Relaxed structures: Fd-3m Si(111) on P3121 AlAsO4(0001)

7 cells of Si(111) on 4 of AlAsO4(0001), with [3-1-2] along [11-20]; the film is strained by −2.4% and −2.4% in the plane and +1.3% along its normal. The learned potential PET-MAD placed the film on the substrate, for up to three pairs of terminations. DFT then relaxed up to 6 Å on each side of the interface, with the rest of the substrate held and the rest of the film rigid, and the same atoms of each slab alone.

The interface (Al20As20H7O80Si112), relaxed in r2SCAN+rVV10:
239
Lattice="9.917 0 0 -4.9585 8.5884 0 0 0 57.6" pbc="T T F"
O 3.494 8.47 6.755
O 1.293 5.022 7.035
O -2.058 8.518 7.028
Al 4.256 1.014 7.234
O -1.445 3.901 7.152
O 5.781 4.18 7.197
O 5.675 0.034 7.467
Al -2.66 5.194 7.537
As 7.442 0.261 7.934
As 0.023 4.566 7.9
O 3.868 2.511 8.112
O -3.511 6.684 8.242
As 4.735 3.927 8.525
As -2.834 8.201 8.55
O -1.172 5.629 8.726
O 7.306 1.677 8.798
O 1.161 0.906 8.938
O 3.72 5.197 8.888
O 0.611 3.686 9.257
O 2.937 7.861 9.323
O -1.623 8.152 9.696
O 5.757 3.74 9.806
Al 1.283 2.336 10.101
Al 3.776 6.564 10.096
Al 6.499 2.178 10.228
Al -1.051 6.541 10.227
O 5.448 6.797 10.75
O 2.931 2.506 10.761
O 0.546 6.844 10.768
O 7.91 2.769 10.982
O 5.39 1.583 11.495
O 0.441 1.688 11.503
O 2.933 5.977 11.53
O -2.026 5.998 11.57
As -1.114 1.929 12.091
As 3.845 1.929 12.091
As -3.593 6.223 12.091
As 1.366 6.223 12.091
O 3.237 0.441 12.583
O 8.195 0.441 12.583
O 0.758 4.735 12.583
O 5.716 4.735 12.583
O -1.241 2.978 13.405
O 3.717 2.978 13.405
O -3.72 7.272 13.405
O 1.238 7.272 13.405
Al 2.241 0 13.958
Al 7.199 0 13.958
Al -0.239 4.294 13.958
Al 4.72 4.294 13.958
O 1.238 1.317 14.512
O 6.197 1.317 14.512
O -1.241 5.611 14.512
O 3.717 5.611 14.512
O 0.758 3.853 15.333
O 5.716 3.853 15.333
O -1.722 8.147 15.333
O 3.237 8.147 15.333
As 1.366 2.365 15.826
As 6.324 2.365 15.826
As -1.114 6.66 15.826
As 3.845 6.66 15.826
O 2.958 2.583 16.319
O 7.917 2.583 16.319
O 0.479 6.877 16.319
O 5.437 6.877 16.319
O 0.521 1.73 17.14
O 5.48 1.73 17.14
O -1.958 6.025 17.14
O 3 6.025 17.14
Al -1.12 1.94 17.694
Al 3.838 1.94 17.694
Al -3.6 6.235 17.694
Al 1.359 6.235 17.694
O 3.199 0.414 18.247
O 8.158 0.414 18.247
O 0.72 4.708 18.247
O 5.679 4.708 18.247
O -1.236 3.024 19.069
O 3.722 3.024 19.069
O -3.716 7.318 19.069
O 1.243 7.318 19.069
As 7.155 0.025 19.545
As 4.711 4.281 19.536
As -0.177 4.225 19.589
As -2.685 8.539 19.576
O 3.668 5.535 19.887
O 6.185 1.275 20.096
O 1.373 1.226 20.187
O -1.075 5.508 20.164
O 5.694 3.866 20.839
O -1.676 8.09 20.828
O 0.801 3.759 20.882
O 3.16 8.196 20.855
Al 3.834 6.638 21.224
Al 1.609 2.344 21.529
Al 6.269 2.341 21.501
Al -1.063 6.627 21.515
O 5.511 6.795 21.62
O 8.011 2.518 22.027
O 3.166 2.618 22.229
O 0.497 7.114 22.229
O 2.895 5.785 22.474
O -2.038 5.825 22.78
O 0.587 1.539 22.912
O 5.505 1.9 23.002
As 5.937 5.785 22.988
As 1.45 6.139 23.22
As 8.789 1.752 23.298
O 3.127 0.41 23.562
O 0.439 4.853 23.624
As 3.901 1.965 23.695
Al 1.457 0.172 24.005
O 8.328 0.358 23.975
O -4.074 7.13 24.095
Al -1.318 5.031 24.245
O -1.135 2.999 24.582
O 2.657 3.254 24.617
O 1.945 6.925 24.65
O 6.912 4.755 24.914
Si 4.927 1.424 26.134
Si 2.72 7.331 26.091
Si 2.38 3.652 26.183
Si -1.276 2.616 26.312
Si 6.098 5.02 26.308
Si -0.68 6.265 26.286
Si 1.48 0.215 26.408
Si 3.81 5.403 26.868
Si 9.203 0.447 26.967
Si 0.724 7.947 27.048
Si 6.48 2.909 27.137
Si 0.233 4.243 27.075
Si 2.971 1.734 27.317
Si -2.681 6.794 27.279
Si 3.713 5.426 29.298
Si 9.273 0.496 29.362
Si 0.183 4.173 29.422
Si 0.824 7.888 29.412
Si 6.512 2.924 29.478
Si 2.978 1.742 29.598
Si -2.718 6.655 29.557
Si 1.596 5.832 30.228
Si 7.21 0.89 30.306
Si 0.805 2.11 30.277
Si 4.403 3.422 30.289
Si -1.957 4.582 30.269
Si 5.055 7.067 30.275
Si -1.257 8.267 30.331
Si 7.216 0.918 32.632
Si 0.841 2.144 32.632
Si 4.383 3.371 32.632
Si -1.992 4.598 32.632
Si 1.55 5.825 32.632
Si 5.091 7.052 32.632
Si -1.284 8.279 32.632
Si 1.549 0.099 33.457
Si 5.091 1.326 33.457
Si -1.284 2.553 33.457
Si 2.258 3.78 33.457
Si 5.799 5.007 33.457
Si -0.576 6.234 33.457
Si 2.966 7.461 33.457
Si 1.55 0.1 35.808
Si 5.091 1.327 35.808
Si -1.284 2.553 35.808
Si 2.258 3.78 35.808
Si 5.8 5.007 35.808
Si -0.576 6.234 35.808
Si 2.966 7.461 35.808
Si 9.341 0.508 36.633
Si 2.966 1.735 36.633
Si 6.508 2.962 36.633
Si 0.132 4.189 36.633
Si 3.674 5.416 36.633
Si -2.701 6.643 36.633
Si 0.841 7.87 36.633
Si 9.341 0.509 38.984
Si 2.966 1.736 38.984
Si 6.508 2.962 38.984
Si 0.133 4.189 38.984
Si 3.675 5.416 38.984
Si -2.701 6.643 38.984
Si 0.841 7.87 38.984
Si 7.216 0.917 39.809
Si 0.841 2.144 39.809
Si 4.383 3.371 39.809
Si -1.992 4.598 39.809
Si 1.549 5.825 39.809
Si 5.091 7.052 39.809
Si -1.284 8.279 39.809
Si 7.216 0.918 42.16
Si 0.841 2.144 42.16
Si 4.383 3.371 42.16
Si -1.992 4.598 42.16
Si 1.55 5.825 42.16
Si 5.091 7.052 42.16
Si -1.284 8.279 42.16
Si 1.549 0.099 42.985
Si 5.091 1.326 42.985
Si -1.284 2.553 42.985
Si 2.258 3.78 42.985
Si 5.799 5.007 42.985
Si -0.576 6.234 42.985
Si 2.966 7.461 42.985
Si 1.552 0.107 45.33
Si 5.094 1.333 45.33
Si -1.281 2.56 45.33
Si 2.261 3.787 45.33
Si 5.802 5.014 45.33
Si -0.573 6.241 45.33
Si 2.969 7.468 45.33
Si 9.343 0.516 46.15
Si 2.967 1.743 46.15
Si 6.509 2.97 46.15
Si 0.134 4.197 46.15
Si 3.676 5.424 46.15
Si -2.7 6.651 46.15
Si 0.842 7.878 46.15
Si 9.341 0.526 48.495
Si 2.966 1.753 48.495
Si 6.507 2.98 48.495
Si 0.132 4.207 48.495
Si 3.674 5.434 48.495
Si -2.701 6.661 48.495
Si 0.841 7.888 48.495
Si 7.216 0.935 49.294
Si 0.841 2.162 49.294
Si 4.383 3.389 49.294
Si -1.992 4.616 49.294
Si 1.549 5.843 49.294
Si 5.091 7.07 49.294
Si -1.284 8.296 49.294
H 7.218 0.939 50.789
H 0.842 2.166 50.789
H 4.384 3.393 50.789
H -1.991 4.62 50.789
H 1.551 5.846 50.789
H 5.092 7.073 50.789
H -1.283 8.3 50.789

The strained slab of Fd-3m Si(111) alone (H7Si112), relaxed in r2SCAN+rVV10:
119
Lattice="9.917 0 0 -4.9585 8.5884 0 0 0 38.4" pbc="T T F"
Si 5.255 1.259 6.593
Si 3.093 7.425 7.346
Si 1.768 0.045 7.354
Si -1.176 2.492 7.395
Si 2.446 3.649 7.382
Si 5.954 4.881 7.409
Si -0.37 6.203 7.418
Si 0.953 7.997 7.847
Si 9.529 0.444 7.944
Si 3.333 1.613 7.867
Si 6.533 2.735 7.863
Si 0.305 4.111 7.98
Si 3.813 5.359 7.957
Si -2.535 6.554 7.963
Si 3.155 1.653 10.24
Si 6.69 2.873 10.241
Si 1.02 7.79 10.228
Si 9.519 0.43 10.315
Si 0.32 4.106 10.34
Si 3.863 5.323 10.326
Si -2.507 6.564 10.33
Si 7.383 0.833 11.1
Si 1.044 2.053 11.102
Si 4.573 3.27 11.105
Si -1.824 4.5 11.103
Si 1.731 5.764 11.1
Si 5.275 6.97 11.114
Si -1.089 8.21 11.104
Si 7.396 0.832 13.459
Si 1.02 2.058 13.459
Si 4.562 3.285 13.459
Si -1.813 4.512 13.459
Si 1.729 5.739 13.459
Si 5.271 6.966 13.459
Si -1.105 8.193 13.459
Si 1.728 0.013 14.284
Si 5.27 1.24 14.284
Si -1.105 2.467 14.284
Si 2.437 3.694 14.284
Si 5.979 4.921 14.284
Si -0.397 6.148 14.284
Si 3.145 7.375 14.284
Si 1.729 0.014 16.634
Si 5.271 1.241 16.634
Si -1.105 2.467 16.634
Si 2.437 3.694 16.634
Si 5.979 4.921 16.634
Si -0.396 6.148 16.634
Si 3.145 7.375 16.634
Si 9.52 0.422 17.459
Si 3.145 1.649 17.459
Si 6.687 2.876 17.459
Si 0.312 4.103 17.459
Si 3.853 5.33 17.459
Si -2.522 6.557 17.459
Si 1.02 7.784 17.459
Si 9.521 0.423 19.81
Si 3.145 1.649 19.81
Si 6.687 2.876 19.81
Si 0.312 4.103 19.81
Si 3.854 5.33 19.81
Si -2.521 6.557 19.81
Si 1.02 7.784 19.81
Si 7.395 0.831 20.635
Si 1.02 2.058 20.635
Si 4.562 3.285 20.635
Si -1.813 4.512 20.635
Si 1.728 5.739 20.635
Si 5.27 6.966 20.635
Si -1.105 8.193 20.635
Si 7.396 0.832 22.986
Si 1.02 2.058 22.986
Si 4.562 3.285 22.986
Si -1.813 4.512 22.986
Si 1.729 5.739 22.986
Si 5.271 6.966 22.986
Si -1.105 8.193 22.986
Si 1.728 0.013 23.811
Si 5.27 1.24 23.811
Si -1.105 2.467 23.811
Si 2.437 3.694 23.811
Si 5.979 4.921 23.811
Si -0.397 6.148 23.811
Si 3.145 7.375 23.811
Si 1.732 0.021 26.156
Si 5.273 1.248 26.156
Si -1.102 2.474 26.156
Si 2.44 3.701 26.156
Si 5.982 4.928 26.156
Si -0.394 6.155 26.156
Si 3.148 7.382 26.156
Si 9.522 0.43 26.977
Si 3.147 1.657 26.977
Si 6.688 2.884 26.977
Si 0.313 4.111 26.977
Si 3.855 5.338 26.977
Si -2.52 6.565 26.977
Si 1.022 7.792 26.977
Si 9.52 0.44 29.321
Si 3.145 1.667 29.321
Si 6.687 2.894 29.321
Si 0.311 4.121 29.321
Si 3.853 5.348 29.321
Si -2.522 6.575 29.321
Si 1.02 7.802 29.321
Si 7.396 0.849 30.12
Si 1.02 2.076 30.12
Si 4.562 3.303 30.12
Si -1.813 4.53 30.12
Si 1.729 5.757 30.12
Si 5.27 6.984 30.12
Si -1.105 8.21 30.12
H 7.397 0.853 31.616
H 1.021 2.08 31.616
H 4.563 3.307 31.616
H -1.812 4.534 31.616
H 1.73 5.761 31.616
H 5.272 6.987 31.616
H -1.104 8.214 31.616
